Relaxed structures from a DFT study of a neutral Te atom on P's site in clean InP(001)-2×4 with mixed dimers

They can include metastable forms and reference structures, such as a clean host or a free molecule. Learned potentials proposed many of the starting structures, and made any amorphous part.

A slab (H24In82P81Te, net moment 1 μB), relaxed in r2SCAN+rVV10 with the first 56 atoms held:
188
Lattice="16.6476 0 0 0 16.6476 0 0 0 27.5" pbc="T T F"
H 0.994 0 6
H 3.168 0 6
H 7.33 0 6
H 9.317 0 6
H 11.492 0 6
H 15.654 0 6
H 3.168 4.162 6
H 5.155 4.162 6
H 7.33 4.162 6
H 11.492 4.162 6
H 13.479 4.162 6
H 15.654 4.162 6
H 0.994 8.324 6
H 3.168 8.324 6
H 7.33 8.324 6
H 9.317 8.324 6
H 11.492 8.324 6
H 15.654 8.324 6
H 3.168 12.486 6
H 5.155 12.486 6
H 7.33 12.486 6
H 11.492 12.486 6
H 13.479 12.486 6
H 15.654 12.486 6
P 2.081 0 6.929
P 6.243 0 6.929
P 10.405 0 6.929
P 14.567 0 6.929
P 2.081 4.162 6.929
P 6.243 4.162 6.929
P 10.405 4.162 6.929
P 14.567 4.162 6.929
P 2.081 8.324 6.929
P 6.243 8.324 6.929
P 10.405 8.324 6.929
P 14.567 8.324 6.929
P 2.081 12.486 6.929
P 6.243 12.486 6.929
P 10.405 12.486 6.929
P 14.567 12.486 6.929
In 2.081 2.081 8.4
In 6.243 2.081 8.4
In 10.405 2.081 8.4
In 14.567 2.081 8.4
In 2.081 6.243 8.4
In 6.243 6.243 8.4
In 10.405 6.243 8.4
In 14.567 6.243 8.4
In 2.081 10.405 8.4
In 6.243 10.405 8.4
In 10.405 10.405 8.4
In 14.567 10.405 8.4
In 2.081 14.567 8.4
In 6.243 14.567 8.4
In 10.405 14.567 8.4
In 14.567 14.567 8.4
P 4.175 2.044 9.875
P 12.513 2.046 9.876
P 0.021 2.107 9.87
P 8.344 2.112 9.87
P 0.02 6.218 9.867
P 8.344 6.215 9.868
P 4.177 6.28 9.877
P 12.512 6.281 9.878
P 0.021 10.429 9.871
P 4.175 10.369 9.875
P 8.344 10.435 9.869
P 12.514 10.37 9.876
P 0.02 14.536 9.867
P 8.344 14.536 9.868
P 4.177 14.601 9.877
P 12.512 14.601 9.878
In 4.186 4.161 11.311
In 12.552 4.162 11.311
In 0.048 8.322 11.321
In 8.367 8.324 11.314
In 4.184 12.484 11.314
In 12.555 12.484 11.314
In 0.047 16.643 11.313
In 8.367 16.646 11.311
In 4.234 0 11.395
In 12.6 0 11.393
In 0.097 4.165 11.359
In 8.417 4.165 11.369
In 4.232 8.326 11.397
In 12.603 8.327 11.395
In 0.097 12.483 11.363
In 8.417 12.486 11.371
P 6.321 0.001 12.832
P 10.463 0.004 12.785
P 2.141 4.169 12.846
P 6.284 4.161 12.767
P 10.501 4.161 12.812
P 14.647 4.168 12.798
P 2.111 8.316 12.835
P 6.319 8.329 12.833
P 10.466 8.332 12.787
P 6.284 12.483 12.768
P 10.502 12.482 12.813
P 14.648 12.487 12.804
P 2.11 16.637 12.826
P 14.675 8.32 12.876
P 2.14 12.487 12.85
P 14.675 16.639 12.866
In 2.093 2.078 14.296
In 6.316 2.104 14.267
In 10.456 2.078 14.269
In 14.683 2.105 14.293
In 2.109 6.239 14.335
In 6.283 6.223 14.261
In 14.685 6.215 14.323
In 10.484 6.251 14.256
In 2.101 10.403 14.315
In 6.31 10.43 14.275
In 10.462 10.403 14.277
In 14.689 10.431 14.313
In 6.284 14.544 14.264
In 14.689 14.538 14.321
In 2.105 14.563 14.332
In 10.481 14.571 14.258
P 4.207 2.097 15.702
P 8.387 2.118 15.746
P 12.57 2.096 15.702
P 8.386 6.236 15.682
P 12.571 6.217 15.735
P 4.214 10.425 15.723
P 8.387 10.447 15.748
P 12.57 10.427 15.721
P 4.209 14.527 15.748
P 8.386 14.534 15.687
P 12.573 14.55 15.726
P 4.213 6.235 15.757
P 0.061 2.087 15.857
P 0.068 6.22 15.893
P 0.068 10.42 15.875
P 0.067 14.558 15.894
In 4.191 0.007 17.131
In 12.601 0.013 17.139
In 8.366 8.319 17.14
In 12.596 8.331 17.139
In 8.384 16.621 17.127
In 4.234 4.138 17.213
In 12.531 4.135 17.215
In 8.387 4.216 17.218
In 4.203 8.358 17.183
In 12.528 12.486 17.218
In 4.233 12.45 17.263
In 8.368 12.52 17.251
In 0.061 0.015 17.374
In 0.066 4.135 17.402
In 0.105 8.326 17.365
In 0.109 12.483 17.417
P 10.49 16.572 18.547
P 10.477 8.243 18.552
P 6.309 8.274 18.602
P 6.29 16.582 18.556
P 6.331 4.202 18.711
P 10.441 4.195 18.715
P 6.328 12.527 18.745
P 10.44 12.559 18.724
P 2.2 0.069 18.83
P 14.577 0.057 18.847
P 2.204 8.424 18.838
P 14.607 8.355 18.826
P 2.2 4.074 18.873
P 14.565 4.084 18.871
P 2.214 12.411 18.891
P 14.584 12.467 18.856
In 13.58 6.238 19.819
In 3.124 6.264 19.775
In 3.188 14.575 19.813
In 13.461 10.398 19.948
In 13.529 14.592 19.851
In 3.462 2.048 20.023
In 6.478 2.014 20.033
In 10.292 1.999 20.032
In 13.313 2.05 20.022
In 10.539 10.345 19.98
In 6.013 10.352 20.091
In 5.909 6.27 20.256
In 10.779 6.27 20.273
In 5.995 14.605 20.297
In 10.711 14.621 20.332
In 3.043 10.396 20.49
In 8.336 7.145 21.355
In 8.336 15.767 21.35
P 8.385 1.66 21.7
Te 8.393 10 21.825

A slab (H24In82P81Te, net moment 1 μB), relaxed in r2SCAN+rVV10 with the first 56 atoms held:
188
Lattice="16.6476 0 0 0 16.6476 0 0 0 27.5" pbc="T T F"
H 0.994 0 6
H 3.168 0 6
H 7.33 0 6
H 9.317 0 6
H 11.492 0 6
H 15.654 0 6
H 3.168 4.162 6
H 5.155 4.162 6
H 7.33 4.162 6
H 11.492 4.162 6
H 13.479 4.162 6
H 15.654 4.162 6
H 0.994 8.324 6
H 3.168 8.324 6
H 7.33 8.324 6
H 9.317 8.324 6
H 11.492 8.324 6
H 15.654 8.324 6
H 3.168 12.486 6
H 5.155 12.486 6
H 7.33 12.486 6
H 11.492 12.486 6
H 13.479 12.486 6
H 15.654 12.486 6
P 2.081 0 6.929
P 6.243 0 6.929
P 10.405 0 6.929
P 14.567 0 6.929
P 2.081 4.162 6.929
P 6.243 4.162 6.929
P 10.405 4.162 6.929
P 14.567 4.162 6.929
P 2.081 8.324 6.929
P 6.243 8.324 6.929
P 10.405 8.324 6.929
P 14.567 8.324 6.929
P 2.081 12.486 6.929
P 6.243 12.486 6.929
P 10.405 12.486 6.929
P 14.567 12.486 6.929
In 2.081 2.081 8.4
In 6.243 2.081 8.4
In 10.405 2.081 8.4
In 14.567 2.081 8.4
In 2.081 6.243 8.4
In 6.243 6.243 8.4
In 10.405 6.243 8.4
In 14.567 6.243 8.4
In 2.081 10.405 8.4
In 6.243 10.405 8.4
In 10.405 10.405 8.4
In 14.567 10.405 8.4
In 2.081 14.567 8.4
In 6.243 14.567 8.4
In 10.405 14.567 8.4
In 14.567 14.567 8.4
P 4.175 2.041 9.877
P 12.515 2.04 9.874
P 0.02 2.099 9.87
P 8.343 2.109 9.871
P 0.02 6.217 9.867
P 8.344 6.213 9.869
P 4.176 6.279 9.878
P 12.513 6.281 9.878
P 0.021 10.43 9.871
P 4.174 10.37 9.876
P 8.344 10.437 9.87
P 12.515 10.371 9.876
P 0.02 14.542 9.866
P 8.343 14.54 9.868
P 4.176 14.603 9.878
P 12.513 14.607 9.876
In 4.183 4.158 11.309
In 12.563 4.157 11.302
In 0.046 8.321 11.321
In 8.374 8.324 11.309
In 4.182 12.486 11.315
In 12.567 12.49 11.307
In 0.047 16.641 11.327
In 8.365 16.646 11.319
In 4.23 -0.001 11.403
In 12.601 0.001 11.401
In 0.089 4.158 11.353
In 8.415 4.163 11.369
In 4.222 8.326 11.396
In 12.61 8.328 11.396
In 0.093 12.49 11.357
In 8.414 12.491 11.37
P 6.317 0 12.841
P 10.462 0.007 12.793
P 10.509 4.145 12.794
P 2.132 4.153 12.835
P 6.281 4.159 12.768
P 14.647 4.167 12.802
P 2.107 8.317 12.841
P 6.319 8.331 12.823
P 10.47 8.333 12.786
P 2.133 12.498 12.844
P 6.281 12.486 12.77
P 10.51 12.503 12.793
P 14.654 12.49 12.807
P 2.111 16.632 12.844
P 14.679 8.32 12.88
P 14.674 16.636 12.879
In 6.279 6.231 14.247
In 10.516 6.231 14.227
In 10.487 10.428 14.245
In 2.088 2.078 14.311
In 6.31 2.104 14.276
In 10.455 2.081 14.28
In 14.68 2.106 14.303
In 2.079 6.219 14.316
In 14.687 6.213 14.331
In 2.075 10.42 14.305
In 6.311 10.424 14.265
In 14.705 10.434 14.317
In 6.279 14.542 14.277
In 14.687 14.534 14.34
In 10.488 14.574 14.266
In 2.103 14.557 14.354
P 8.405 6.191 15.64
P 4.204 2.103 15.717
P 12.566 2.101 15.712
P 4.194 6.201 15.728
P 12.574 6.228 15.741
P 12.58 10.434 15.706
P 4.201 10.452 15.702
P 8.406 10.497 15.711
P 8.389 14.536 15.688
P 12.57 14.538 15.744
P 8.38 2.13 15.753
P 4.21 14.508 15.77
P 0.056 2.091 15.871
P 0.064 6.224 15.91
P 0.071 10.411 15.901
P 0.065 14.546 15.915
In 8.618 8.32 16.962
In 4.18 0.003 17.135
In 12.597 0.012 17.145
In 3.961 8.349 17.053
In 12.653 8.354 17.143
In 8.386 16.625 17.125
In 4.228 4.138 17.245
In 12.53 4.146 17.223
In 12.534 12.464 17.24
In 8.38 4.216 17.251
In 4.234 12.436 17.309
In 8.381 12.543 17.28
In 0.056 0.013 17.382
In 0.057 4.139 17.425
In 0.067 8.319 17.415
In 0.09 12.473 17.456
P 6.287 16.583 18.543
P 10.485 16.575 18.549
Te 6.325 8.274 18.592
P 10.548 8.284 18.558
P 10.437 4.201 18.725
P 2.196 0.064 18.837
P 6.323 4.215 18.753
P 6.34 12.526 18.772
P 10.446 12.531 18.751
P 14.573 0.056 18.854
P 2.2 4.083 18.895
P 14.55 4.106 18.889
P 2.194 8.413 18.891
P 14.586 8.384 18.878
P 2.216 12.4 18.927
P 14.562 12.422 18.89
In 3.181 6.251 19.832
In 13.524 6.261 19.838
In 3.196 14.575 19.825
In 13.54 14.573 19.837
In 3.461 2.042 20.031
In 6.489 2 20.026
In 10.303 2 20.043
In 13.312 2.057 20.014
In 10.253 10.345 20.072
In 13.31 10.393 20.064
In 10.693 6.283 20.281
In 6.009 14.627 20.293
In 10.726 14.617 20.328
In 6.232 10.539 20.44
In 3.145 10.407 20.532
In 5.959 6.088 20.584
In 8.353 7.457 21.367
In 8.359 15.764 21.353
P 8.388 1.658 21.702
P 8.4 9.972 21.777

A slab (H24In82P81Te, net moment 1 μB), relaxed in r2SCAN+rVV10 with the first 56 atoms held:
188
Lattice="16.6476 0 0 0 16.6476 0 0 0 27.5" pbc="T T F"
H 0.994 0 6
H 3.168 0 6
H 7.33 0 6
H 9.317 0 6
H 11.492 0 6
H 15.654 0 6
H 3.168 4.162 6
H 5.155 4.162 6
H 7.33 4.162 6
H 11.492 4.162 6
H 13.479 4.162 6
H 15.654 4.162 6
H 0.994 8.324 6
H 3.168 8.324 6
H 7.33 8.324 6
H 9.317 8.324 6
H 11.492 8.324 6
H 15.654 8.324 6
H 3.168 12.486 6
H 5.155 12.486 6
H 7.33 12.486 6
H 11.492 12.486 6
H 13.479 12.486 6
H 15.654 12.486 6
P 2.081 0 6.929
P 6.243 0 6.929
P 10.405 0 6.929
P 14.567 0 6.929
P 2.081 4.162 6.929
P 6.243 4.162 6.929
P 10.405 4.162 6.929
P 14.567 4.162 6.929
P 2.081 8.324 6.929
P 6.243 8.324 6.929
P 10.405 8.324 6.929
P 14.567 8.324 6.929
P 2.081 12.486 6.929
P 6.243 12.486 6.929
P 10.405 12.486 6.929
P 14.567 12.486 6.929
In 2.081 2.081 8.4
In 6.243 2.081 8.4
In 10.405 2.081 8.4
In 14.567 2.081 8.4
In 2.081 6.243 8.4
In 6.243 6.243 8.4
In 10.405 6.243 8.4
In 14.567 6.243 8.4
In 2.081 10.405 8.4
In 6.243 10.405 8.4
In 10.405 10.405 8.4
In 14.567 10.405 8.4
In 2.081 14.567 8.4
In 6.243 14.567 8.4
In 10.405 14.567 8.4
In 14.567 14.567 8.4
P 4.174 2.044 9.876
P 12.515 2.045 9.876
P 0.021 2.107 9.871
P 8.344 2.11 9.87
P 0.02 6.214 9.867
P 8.344 6.214 9.868
P 4.176 6.278 9.878
P 12.512 6.276 9.878
P 0.02 10.432 9.87
P 4.175 10.37 9.876
P 8.344 10.436 9.871
P 12.515 10.372 9.875
P 0.02 14.539 9.866
P 8.344 14.537 9.868
P 4.176 14.603 9.878
P 12.513 14.601 9.877
In 4.175 4.159 11.312
In 12.56 4.159 11.315
In 0.041 8.32 11.314
In 8.366 8.323 11.312
In 4.183 12.486 11.315
In 12.554 12.486 11.316
In 0.045 16.644 11.317
In 8.366 16.646 11.312
In 4.229 0.001 11.398
In 12.614 0 11.392
In 0.096 4.162 11.363
In 8.422 4.163 11.367
In 4.231 8.325 11.394
In 12.609 8.327 11.388
In 0.096 12.489 11.362
In 8.417 12.489 11.373
P 6.318 0.005 12.833
P 6.283 4.159 12.759
P 10.504 4.157 12.813
P 14.651 4.162 12.809
P 2.106 8.321 12.825
P 6.318 8.327 12.833
P 10.471 8.338 12.775
P 6.283 12.487 12.769
P 10.501 12.481 12.815
P 14.648 12.496 12.802
P 2.106 16.635 12.831
P 10.472 16.642 12.773
P 2.136 4.164 12.857
P 14.675 8.312 12.875
P 2.139 12.496 12.851
P 14.681 16.644 12.878
In 10.508 6.261 14.238
In 2.077 2.069 14.31
In 6.311 2.11 14.265
In 10.48 2.061 14.255
In 14.701 2.105 14.32
In 6.277 6.214 14.251
In 14.683 6.21 14.334
In 2.085 6.251 14.326
In 2.089 10.406 14.303
In 6.313 10.431 14.27
In 10.455 10.4 14.277
In 14.681 10.432 14.295
In 6.281 14.548 14.267
In 14.692 14.541 14.334
In 2.101 14.565 14.345
In 10.492 14.572 14.26
P 4.204 2.076 15.705
P 8.399 2.077 15.722
P 12.576 2.097 15.712
P 4.199 6.234 15.741
P 8.397 6.25 15.653
P 12.57 6.205 15.749
P 4.206 10.429 15.708
P 12.57 10.421 15.705
P 12.576 14.55 15.737
P 8.39 14.557 15.675
P 8.38 10.435 15.75
P 4.21 14.569 15.756
P 0.07 2.095 15.902
P 0.063 6.226 15.911
P 0.057 10.42 15.862
P 0.069 14.556 15.912
In 8.581 4.194 17.1
In 12.602 8.334 17.135
In 4.192 0.031 17.207
In 12.613 0.016 17.153
In 4.046 4.124 17.167
In 12.565 4.125 17.244
In 8.373 8.302 17.152
In 4.186 8.354 17.152
In 4.23 12.477 17.218
In 8.395 12.54 17.217
In 12.539 12.469 17.214
In 8.382 16.614 17.172
In 0.089 0.004 17.417
In 0.046 8.346 17.369
In 0.075 12.466 17.418
In 0.065 4.157 17.456
P 10.488 8.265 18.542
P 6.278 8.271 18.592
P 6.301 16.565 18.593
P 10.501 16.569 18.56
P 6.335 12.546 18.702
P 10.448 12.533 18.705
Te 6.367 4.217 18.849
P 10.474 4.164 18.759
P 2.183 8.428 18.83
P 2.216 0.087 18.872
P 14.583 0.061 18.86
P 2.197 4.066 18.937
P 14.563 4.093 18.915
P 14.57 8.375 18.855
P 2.215 12.426 18.885
P 14.567 12.427 18.874
In 13.53 6.25 19.837
In 3.12 6.275 19.798
In 3.214 14.592 19.828
In 13.549 14.58 19.83
In 10.33 10.35 20.033
In 3.469 10.409 20.041
In 6.512 10.379 20.021
In 13.327 10.394 20.003
In 10.236 1.958 20.084
In 13.301 2.041 20.072
In 10.702 6.292 20.274
In 6.028 14.579 20.317
In 10.737 14.586 20.308
In 6.218 1.745 20.413
In 3.152 2.015 20.532
In 5.848 6.565 20.585
In 8.397 7.504 21.38
In 8.391 15.693 21.396
P 8.415 10.041 21.697
P 8.402 1.565 21.806

A slab (H24In82P81Te, net moment 1 μB), relaxed in r2SCAN+rVV10 with the first 56 atoms held:
188
Lattice="16.6476 0 0 0 16.6476 0 0 0 27.5" pbc="T T F"
H 0.994 0 6
H 3.168 0 6
H 7.33 0 6
H 9.317 0 6
H 11.492 0 6
H 15.654 0 6
H 3.168 4.162 6
H 5.155 4.162 6
H 7.33 4.162 6
H 11.492 4.162 6
H 13.479 4.162 6
H 15.654 4.162 6
H 0.994 8.324 6
H 3.168 8.324 6
H 7.33 8.324 6
H 9.317 8.324 6
H 11.492 8.324 6
H 15.654 8.324 6
H 3.168 12.486 6
H 5.155 12.486 6
H 7.33 12.486 6
H 11.492 12.486 6
H 13.479 12.486 6
H 15.654 12.486 6
P 2.081 0 6.929
P 6.243 0 6.929
P 10.405 0 6.929
P 14.567 0 6.929
P 2.081 4.162 6.929
P 6.243 4.162 6.929
P 10.405 4.162 6.929
P 14.567 4.162 6.929
P 2.081 8.324 6.929
P 6.243 8.324 6.929
P 10.405 8.324 6.929
P 14.567 8.324 6.929
P 2.081 12.486 6.929
P 6.243 12.486 6.929
P 10.405 12.486 6.929
P 14.567 12.486 6.929
In 2.081 2.081 8.4
In 6.243 2.081 8.4
In 10.405 2.081 8.4
In 14.567 2.081 8.4
In 2.081 6.243 8.4
In 6.243 6.243 8.4
In 10.405 6.243 8.4
In 14.567 6.243 8.4
In 2.081 10.405 8.4
In 6.243 10.405 8.4
In 10.405 10.405 8.4
In 14.567 10.405 8.4
In 2.081 14.567 8.4
In 6.243 14.567 8.4
In 10.405 14.567 8.4
In 14.567 14.567 8.4
P 4.175 2.045 9.876
P 12.513 2.043 9.875
P 0.022 2.105 9.871
P 8.344 2.111 9.868
P 0.021 6.214 9.867
P 8.344 6.214 9.868
P 4.177 6.278 9.877
P 12.512 6.278 9.878
P 0.02 10.429 9.87
P 4.174 10.368 9.876
P 8.344 10.435 9.869
P 12.513 10.366 9.877
P 0.022 14.542 9.869
P 8.344 14.54 9.868
P 4.177 14.605 9.878
P 12.511 14.605 9.877
In 0.053 -0.001 11.324
In 8.369 0.001 11.314
In 4.183 4.161 11.315
In 12.548 4.158 11.31
In 0.04 8.319 11.316
In 8.367 8.323 11.312
In 4.184 12.486 11.31
In 12.547 12.486 11.306
In 4.235 0.003 11.4
In 12.608 0.002 11.397
In 0.101 4.161 11.362
In 8.417 4.163 11.368
In 4.235 8.323 11.394
In 12.6 8.322 11.397
In 0.097 12.487 11.359
In 8.419 12.489 11.366
P 2.117 -0.001 12.842
P 6.323 0.013 12.835
P 10.468 0.007 12.785
P 6.285 4.156 12.765
P 10.498 4.159 12.812
P 14.646 4.153 12.791
P 2.108 8.312 12.826
P 6.319 8.329 12.834
P 10.462 8.327 12.789
P 2.141 12.489 12.848
P 6.285 12.485 12.763
P 10.499 12.481 12.812
P 14.643 12.499 12.79
P 2.141 4.167 12.855
P 14.674 8.31 12.877
P 14.681 16.642 12.876
In 2.116 2.086 14.328
In 6.315 2.11 14.286
In 10.461 2.079 14.275
In 14.695 2.107 14.312
In 2.095 6.244 14.335
In 6.29 6.216 14.255
In 10.479 6.246 14.261
In 14.674 6.191 14.316
In 2.102 10.396 14.297
In 6.319 10.435 14.268
In 10.451 10.4 14.274
In 14.661 10.44 14.282
In 6.292 14.549 14.252
In 14.687 14.537 14.328
In 2.101 14.563 14.332
In 10.494 14.573 14.253
P 4.224 2.146 15.74
P 12.574 2.099 15.707
P 4.212 6.218 15.742
P 8.381 6.225 15.692
P 12.566 6.207 15.731
P 4.211 10.427 15.717
P 12.561 10.421 15.711
P 4.217 14.547 15.738
P 12.574 14.546 15.735
P 8.394 14.552 15.674
P 8.394 2.126 15.751
P 0.053 10.443 15.838
P 8.382 10.437 15.757
P 0.075 2.097 15.876
P 0.055 6.177 15.895
P 0.069 14.547 15.902
In 4.205 0.032 17.127
In 12.604 0.017 17.143
In 4.309 8.328 17.124
In 12.556 8.323 17.132
In 8.389 16.631 17.131
In 12.536 4.135 17.229
In 8.392 4.212 17.25
In 8.38 8.298 17.154
In 16.528 8.332 17.245
In 4.242 12.471 17.226
In 8.406 12.541 17.222
In 12.525 12.47 17.219
In 4.237 4.193 17.301
In 0.058 0.013 17.375
In 0.066 12.471 17.425
In 0.11 4.113 17.48
P 10.493 16.577 18.549
P 6.308 8.245 18.642
P 10.479 8.233 18.568
P 6.298 16.577 18.556
P 10.452 4.211 18.737
P 6.347 12.546 18.727
P 10.445 12.526 18.732
P 2.205 0.062 18.819
P 6.354 4.225 18.756
P 14.532 8.366 18.835
P 14.58 0.059 18.851
P 2.248 4.121 18.927
P 14.568 4.084 18.881
P 14.563 12.434 18.876
P 2.22 12.462 18.885
Te 2.146 8.323 19.011
In 13.542 6.223 19.846
In 3.235 14.615 19.812
In 13.54 14.587 19.834
In 10.281 2.008 20.034
In 3.432 2.057 19.987
In 13.312 2.058 20.036
In 6.661 10.366 20.016
In 13.339 10.395 19.991
In 6.431 2.01 20.054
In 10.373 10.32 20.05
In 3.597 10.64 20.21
In 6.039 14.619 20.324
In 10.725 14.607 20.308
In 5.991 6.253 20.388
In 10.733 6.27 20.354
In 3.053 5.957 20.685
In 8.372 7.43 21.363
In 8.386 15.779 21.357
P 8.373 1.661 21.701
P 8.482 9.98 21.733

A slab (H24In82P81Te, net moment 1 μB), relaxed in r2SCAN+rVV10 with the first 56 atoms held:
188
Lattice="16.6476 0 0 0 16.6476 0 0 0 27.5" pbc="T T F"
H 0.994 0 6
H 3.168 0 6
H 7.33 0 6
H 9.317 0 6
H 11.492 0 6
H 15.654 0 6
H 3.168 4.162 6
H 5.155 4.162 6
H 7.33 4.162 6
H 11.492 4.162 6
H 13.479 4.162 6
H 15.654 4.162 6
H 0.994 8.324 6
H 3.168 8.324 6
H 7.33 8.324 6
H 9.317 8.324 6
H 11.492 8.324 6
H 15.654 8.324 6
H 3.168 12.486 6
H 5.155 12.486 6
H 7.33 12.486 6
H 11.492 12.486 6
H 13.479 12.486 6
H 15.654 12.486 6
P 2.081 0 6.929
P 6.243 0 6.929
P 10.405 0 6.929
P 14.567 0 6.929
P 2.081 4.162 6.929
P 6.243 4.162 6.929
P 10.405 4.162 6.929
P 14.567 4.162 6.929
P 2.081 8.324 6.929
P 6.243 8.324 6.929
P 10.405 8.324 6.929
P 14.567 8.324 6.929
P 2.081 12.486 6.929
P 6.243 12.486 6.929
P 10.405 12.486 6.929
P 14.567 12.486 6.929
In 2.081 2.081 8.4
In 6.243 2.081 8.4
In 10.405 2.081 8.4
In 14.567 2.081 8.4
In 2.081 6.243 8.4
In 6.243 6.243 8.4
In 10.405 6.243 8.4
In 14.567 6.243 8.4
In 2.081 10.405 8.4
In 6.243 10.405 8.4
In 10.405 10.405 8.4
In 14.567 10.405 8.4
In 2.081 14.567 8.4
In 6.243 14.567 8.4
In 10.405 14.567 8.4
In 14.567 14.567 8.4
P 4.175 2.042 9.876
P 12.513 2.042 9.875
P 0.022 2.103 9.872
P 8.344 2.11 9.87
P 0.02 6.216 9.867
P 8.344 6.215 9.868
P 4.177 6.279 9.877
P 12.512 6.282 9.878
P 0.021 10.43 9.871
P 4.175 10.37 9.875
P 8.344 10.434 9.869
P 12.514 10.37 9.876
P 0.021 14.539 9.868
P 8.344 14.538 9.867
P 4.177 14.602 9.878
P 12.512 14.605 9.876
In 4.184 4.16 11.31
In 12.546 4.16 11.305
In 0.04 8.321 11.317
In 8.366 8.324 11.314
In 4.183 12.484 11.315
In 12.549 12.487 11.31
In 0.051 16.641 11.323
In 8.371 16.645 11.313
In 4.235 -0.001 11.399
In 12.608 0 11.397
In 0.097 4.162 11.358
In 8.418 4.164 11.367
In 4.236 8.327 11.394
In 12.599 8.328 11.397
In 0.1 12.487 11.362
In 8.417 12.488 11.368
P 6.324 -0.001 12.833
P 10.47 0.005 12.784
P 2.141 4.167 12.848
P 6.284 4.159 12.764
P 10.499 4.162 12.811
P 14.642 4.157 12.789
P 2.109 8.318 12.827
P 6.318 8.33 12.837
P 10.462 8.333 12.788
P 6.285 12.486 12.765
P 10.499 12.483 12.811
P 14.646 12.502 12.793
P 2.115 16.631 12.839
P 14.673 8.321 12.877
P 2.141 12.488 12.854
P 14.681 16.638 12.878
In 2.099 2.078 14.304
In 6.326 2.102 14.267
In 10.465 2.078 14.268
In 14.686 2.106 14.304
In 2.103 6.246 14.323
In 6.288 6.217 14.256
In 14.659 6.2 14.307
In 10.479 6.251 14.257
In 2.096 10.397 14.309
In 6.319 10.437 14.274
In 10.448 10.406 14.277
In 14.672 10.449 14.293
In 6.288 14.543 14.268
In 14.694 14.536 14.338
In 2.113 14.556 14.35
In 10.494 14.572 14.257
P 4.218 2.094 15.704
P 8.396 2.119 15.743
P 12.572 2.101 15.709
P 8.383 6.236 15.687
P 12.561 6.221 15.739
P 4.21 10.433 15.718
P 12.562 10.431 15.706
P 8.397 14.541 15.678
P 12.576 14.543 15.737
P 4.207 6.216 15.752
P 8.382 10.446 15.76
P 4.222 14.506 15.761
P 0.069 2.094 15.866
P 0.052 6.192 15.872
P 0.055 10.459 15.859
P 0.075 14.544 15.912
In 4.203 -0.001 17.126
In 12.605 0.012 17.142
In 4.327 8.348 17.123
In 12.555 8.345 17.138
In 8.394 16.622 17.126
In 4.249 4.128 17.225
In 12.526 4.141 17.225
In 8.405 4.212 17.221
In 8.369 8.312 17.158
In 16.509 8.33 17.24
In 12.538 12.469 17.23
In 4.249 12.432 17.298
In 8.387 12.537 17.251
In 0.061 0.014 17.374
In 0.065 4.132 17.429
In 0.11 12.487 17.476
P 10.495 16.576 18.549
P 6.313 8.279 18.641
P 10.472 8.262 18.57
P 6.301 16.579 18.552
P 6.352 4.2 18.721
P 10.442 4.209 18.737
P 10.451 12.537 18.734
P 2.208 0.059 18.82
P 14.582 0.056 18.85
P 14.528 8.395 18.841
P 6.355 12.515 18.758
P 2.225 4.042 18.884
P 14.564 4.091 18.88
P 2.244 12.4 18.931
P 14.57 12.434 18.882
Te 2.135 8.446 19.014
In 13.556 6.245 19.813
In 3.205 14.581 19.802
In 13.543 14.579 19.839
In 3.479 2.007 20.02
In 6.494 2.003 20.039
In 10.299 2.001 20.037
In 13.318 2.048 20.024
In 3.369 6.034 19.99
In 10.286 10.348 20.056
In 13.313 10.422 20.051
In 6.376 10.359 20.186
In 6.203 6.259 20.333
In 10.761 6.282 20.313
In 6.015 14.604 20.301
In 10.727 14.612 20.322
In 3.354 10.702 20.813
In 8.487 7.506 21.412
In 8.361 15.758 21.352
P 8.396 1.652 21.707
P 8.422 10.019 21.749
